Relaxed structures from a DFT study of Cl on O's site next to N on O's site in Al2O3 (R-3c)

They can include metastable forms, forms that only their symmetry keeps from distorting, and reference structures, such as a clean host or a free molecule. Many lattices were held, and may come from another functional. Learned potentials proposed many of the starting structures, and made any amorphous part.

A supercell with the defect (32 Al, 1 Cl, 1 N and 46 O atoms), relaxed in r2SCAN:
80
Lattice="4.7596 8.2438 0 9.5191 0 0 4.7596 -2.7479 -8.6642" pbc="T T T"
Al 16.675 4.145 -8.456
Al 9.534 -0.004 -8.431
Al 14.302 -0.006 -8.414
Al 11.907 4.074 -8.438
O 8.089 2.806 -7.653
O 12.712 5.525 -7.651
O 5.706 -1.443 -7.627
O 10.46 -1.38 -7.587
O 7.873 -0.169 -7.641
O 12.653 -0.115 -7.566
O 10.269 1.483 -7.611
O 15.055 1.482 -7.579
O 12.843 2.723 -7.573
O 10.27 3.996 -7.578
O 15.039 3.988 -7.595
O 17.394 5.616 -7.585
Al 7.283 1.454 -6.825
Al 11.893 1.367 -6.734
Al 14.359 5.447 -6.746
Al 9.511 5.464 -6.747
Al 7.265 -1.632 -6.429
Al 11.895 -1.372 -6.262
Al 9.523 2.729 -6.209
Al 14.286 2.72 -6.24
O 8.806 -1.547 -5.454
O 10.986 5.447 -5.451
O 3.98 -1.504 -5.376
Cl 6.304 -0.034 -5.423
O 11.178 0.107 -5.41
N 8.557 1.383 -5.426
O 13.32 1.372 -5.383
O 11.187 2.643 -5.411
O 6.376 2.674 -5.388
O 13.555 4.218 -5.422
O 8.786 4.258 -5.415
O 15.743 5.494 -5.425
Al 9.476 0.014 -4.637
Al 7.131 4.143 -4.573
Al 11.909 4.117 -4.572
Al 4.466 -0.019 -4.407
Al 11.811 1.421 -4.083
Al 9.501 5.48 -4.088
Al 14.273 5.497 -4.098
Al 7.242 1.489 -4.033
O 10.439 4.129 -3.252
O 12.613 5.395 -3.268
O 14.984 6.988 -3.27
O 3.196 0.04 -3.179
O 8.034 0.003 -3.212
O 5.472 1.257 -3.229
O 10.225 1.279 -3.215
O 7.874 2.934 -3.19
O 12.615 2.872 -3.243
O 5.672 4.137 -3.24
O 7.849 5.403 -3.242
O 10.178 6.973 -3.206
Al 4.76 2.751 -2.413
Al 9.527 2.77 -2.382
Al 7.093 6.86 -2.393
Al 11.885 6.873 -2.411
Al 4.772 -0.004 -1.864
Al 9.502 0.006 -1.95
Al 7.143 4.133 -1.91
Al 11.908 4.136 -1.935
O 1.639 -0.13 -1.088
O 6.417 -0.108 -1.066
O 4.038 1.484 -1.094
O 8.795 1.498 -1.076
O 6.224 2.748 -1.08
O 10.979 2.761 -1.093
O 4.034 4.011 -1.091
O 8.802 4.017 -1.062
O 6.409 5.606 -1.083
O 11.175 5.614 -1.1
O 8.594 6.853 -1.079
O 13.363 6.876 -1.099
Al 2.377 1.373 -0.318
Al 7.158 1.388 -0.235
Al 4.763 5.504 -0.237
Al 9.539 5.491 -0.232

A supercell with the defect (32 Al, 1 Cl, 1 N and 46 O atoms), relaxed in HSE06:
80
Lattice="4.7596 8.2438 0 9.5191 0 0 4.7596 -2.7479 -8.6642" pbc="T T T"
Al 16.675 4.146 -8.456
Al 9.534 -0.005 -8.43
Al 14.302 -0.006 -8.412
Al 11.907 4.074 -8.437
O 8.088 2.808 -7.654
O 12.713 5.524 -7.651
O 5.707 -1.444 -7.626
O 10.461 -1.381 -7.587
O 7.873 -0.171 -7.641
O 12.653 -0.115 -7.566
O 10.268 1.483 -7.609
O 15.056 1.482 -7.579
O 12.843 2.722 -7.573
O 10.271 3.995 -7.577
O 15.039 3.988 -7.595
O 17.395 5.616 -7.585
Al 7.284 1.455 -6.828
Al 11.893 1.366 -6.735
Al 14.36 5.446 -6.747
Al 9.511 5.463 -6.748
Al 7.266 -1.635 -6.43
Al 11.895 -1.372 -6.261
Al 9.524 2.729 -6.205
Al 14.287 2.719 -6.238
O 8.807 -1.548 -5.454
O 10.986 5.447 -5.45
O 3.979 -1.504 -5.377
Cl 6.304 -0.035 -5.423
O 11.178 0.107 -5.411
N 8.554 1.383 -5.427
O 13.319 1.372 -5.383
O 11.187 2.643 -5.41
O 6.376 2.674 -5.388
O 13.555 4.218 -5.422
O 8.786 4.259 -5.415
O 15.743 5.494 -5.426
Al 9.474 0.014 -4.64
Al 7.131 4.143 -4.575
Al 11.91 4.117 -4.572
Al 4.463 -0.019 -4.407
Al 11.809 1.423 -4.083
Al 9.5 5.48 -4.086
Al 14.273 5.497 -4.097
Al 7.243 1.49 -4.031
O 10.439 4.129 -3.251
O 12.613 5.394 -3.267
O 14.984 6.988 -3.27
O 3.194 0.04 -3.179
O 8.034 0.002 -3.213
O 5.471 1.257 -3.23
O 10.224 1.28 -3.215
O 7.874 2.935 -3.19
O 12.615 2.872 -3.243
O 5.672 4.136 -3.241
O 7.848 5.403 -3.242
O 10.177 6.974 -3.206
Al 4.76 2.75 -2.414
Al 9.527 2.771 -2.382
Al 7.092 6.861 -2.394
Al 11.885 6.873 -2.413
Al 4.773 -0.004 -1.862
Al 9.501 0.006 -1.949
Al 7.143 4.133 -1.909
Al 11.909 4.137 -1.934
O 1.639 -0.13 -1.088
O 6.418 -0.108 -1.066
O 4.038 1.484 -1.094
O 8.795 1.498 -1.076
O 6.224 2.748 -1.079
O 10.979 2.762 -1.092
O 4.034 4.011 -1.09
O 8.802 4.017 -1.062
O 6.409 5.606 -1.083
O 11.175 5.615 -1.101
O 8.594 6.852 -1.079
O 13.363 6.876 -1.1
Al 2.377 1.373 -0.321
Al 7.158 1.388 -0.236
Al 4.763 5.504 -0.237
Al 9.54 5.491 -0.233

A supercell with the defect (32 Al, 1 Cl, 1 N and 46 O atoms), relaxed in PBEsol:
80
Lattice="4.7596 8.2438 0 9.5191 0 0 4.7596 -2.7479 -8.6642" pbc="T T T"
Al 16.674 4.146 -8.455
Al 9.532 -0.003 -8.427
Al 14.303 -0.007 -8.41
Al 11.906 4.074 -8.436
O 8.091 2.81 -7.651
O 12.716 5.527 -7.659
O 5.707 -1.444 -7.626
O 10.46 -1.379 -7.587
O 7.868 -0.17 -7.638
O 12.652 -0.115 -7.565
O 10.267 1.486 -7.61
O 15.055 1.483 -7.578
O 12.844 2.722 -7.574
O 10.27 3.995 -7.576
O 15.039 3.985 -7.595
O 17.392 5.618 -7.585
Al 7.279 1.455 -6.825
Al 11.892 1.367 -6.735
Al 14.36 5.447 -6.748
Al 9.51 5.466 -6.747
Al 7.267 -1.632 -6.429
Al 11.895 -1.372 -6.26
Al 9.522 2.729 -6.208
Al 14.286 2.719 -6.24
O 8.808 -1.547 -5.453
O 3.983 -1.506 -5.379
Cl 6.304 -0.034 -5.423
O 11.181 0.108 -5.407
N 8.554 1.382 -5.426
O 13.32 1.373 -5.384
O 11.188 2.643 -5.412
O 6.377 2.669 -5.39
O 13.556 4.22 -5.425
O 8.787 4.258 -5.416
O 10.984 5.45 -5.449
O 15.743 5.493 -5.424
Al 9.475 0.014 -4.637
Al 7.133 4.141 -4.576
Al 11.91 4.118 -4.574
Al 4.465 -0.019 -4.407
Al 11.811 1.422 -4.081
Al 9.503 5.48 -4.087
Al 14.274 5.497 -4.097
Al 7.239 1.486 -4.03
O 10.442 4.128 -3.252
O 12.614 5.393 -3.268
O 14.984 6.99 -3.271
O 3.195 0.045 -3.17
O 8.035 0.001 -3.214
O 5.474 1.254 -3.232
O 10.222 1.276 -3.215
O 7.874 2.936 -3.191
O 12.617 2.872 -3.243
O 5.674 4.136 -3.241
O 7.85 5.402 -3.243
O 10.176 6.975 -3.207
Al 4.761 2.75 -2.415
Al 9.527 2.77 -2.384
Al 7.093 6.859 -2.395
Al 11.883 6.873 -2.415
Al 4.77 -0.004 -1.861
Al 9.502 0.005 -1.947
Al 7.143 4.133 -1.908
Al 11.909 4.136 -1.932
O 1.637 -0.134 -1.085
O 6.418 -0.108 -1.067
O 4.04 1.488 -1.093
O 8.796 1.498 -1.076
O 6.223 2.748 -1.08
O 10.978 2.762 -1.092
O 4.035 4.01 -1.089
O 8.802 4.014 -1.062
O 6.408 5.606 -1.083
O 11.175 5.616 -1.101
O 8.592 6.85 -1.082
O 13.362 6.875 -1.1
Al 2.377 1.371 -0.321
Al 7.157 1.389 -0.237
Al 4.763 5.504 -0.239
Al 9.539 5.49 -0.235

A supercell with the defect (32 Al, 1 Cl, 1 N and 46 O atoms), relaxed in RPBE:
80
Lattice="4.7596 8.2438 0 9.5191 0 0 4.7596 -2.7479 -8.6642" pbc="T T T"
Al 16.674 4.147 -8.455
Al 9.532 -0.003 -8.427
Al 14.303 -0.007 -8.41
Al 11.905 4.074 -8.436
O 12.718 5.524 -7.658
O 5.702 -1.443 -7.626
O 10.456 -1.378 -7.587
O 7.87 -0.166 -7.637
O 12.655 -0.111 -7.565
O 10.268 1.482 -7.608
O 15.057 1.479 -7.578
O 12.84 2.722 -7.574
O 8.086 2.81 -7.649
O 10.272 3.998 -7.575
O 15.041 3.989 -7.595
O 17.394 5.615 -7.586
Al 7.28 1.454 -6.823
Al 11.892 1.367 -6.736
Al 14.36 5.447 -6.747
Al 9.51 5.466 -6.747
Al 7.267 -1.631 -6.43
Al 11.895 -1.371 -6.261
Al 9.521 2.727 -6.206
Al 14.286 2.719 -6.24
O 8.806 -1.542 -5.452
O 3.981 -1.502 -5.379
Cl 6.303 -0.036 -5.423
O 11.178 0.105 -5.408
N 8.556 1.382 -5.426
O 13.325 1.373 -5.384
O 11.186 2.646 -5.412
O 6.376 2.672 -5.391
O 13.554 4.216 -5.425
O 8.785 4.254 -5.415
O 10.988 5.45 -5.448
O 15.747 5.494 -5.424
Al 9.474 0.015 -4.639
Al 7.133 4.14 -4.576
Al 11.911 4.118 -4.573
Al 4.466 -0.018 -4.407
Al 11.811 1.423 -4.082
Al 9.503 5.479 -4.087
Al 14.274 5.498 -4.097
Al 7.24 1.486 -4.033
O 10.438 4.128 -3.252
O 12.616 5.397 -3.268
O 14.986 6.987 -3.271
O 3.192 0.045 -3.172
O 8.031 0.001 -3.215
O 5.478 1.258 -3.233
O 10.224 1.28 -3.217
O 7.876 2.933 -3.192
O 12.619 2.869 -3.243
O 5.67 4.136 -3.241
O 7.852 5.406 -3.243
O 10.179 6.97 -3.207
Al 4.762 2.75 -2.415
Al 9.527 2.77 -2.384
Al 7.093 6.859 -2.395
Al 11.884 6.873 -2.415
Al 4.771 -0.004 -1.861
Al 9.501 0.005 -1.948
Al 7.144 4.133 -1.908
Al 11.909 4.136 -1.932
O 1.635 -0.13 -1.085
O 6.417 -0.104 -1.067
O 4.038 1.484 -1.094
O 8.794 1.495 -1.076
O 6.227 2.748 -1.08
O 10.983 2.762 -1.092
O 4.033 4.014 -1.089
O 8.8 4.018 -1.062
O 6.406 5.602 -1.083
O 11.173 5.612 -1.1
O 8.596 6.85 -1.082
O 13.366 6.875 -1.1
Al 2.377 1.372 -0.321
Al 7.158 1.39 -0.237
Al 4.762 5.504 -0.238
Al 9.539 5.49 -0.234
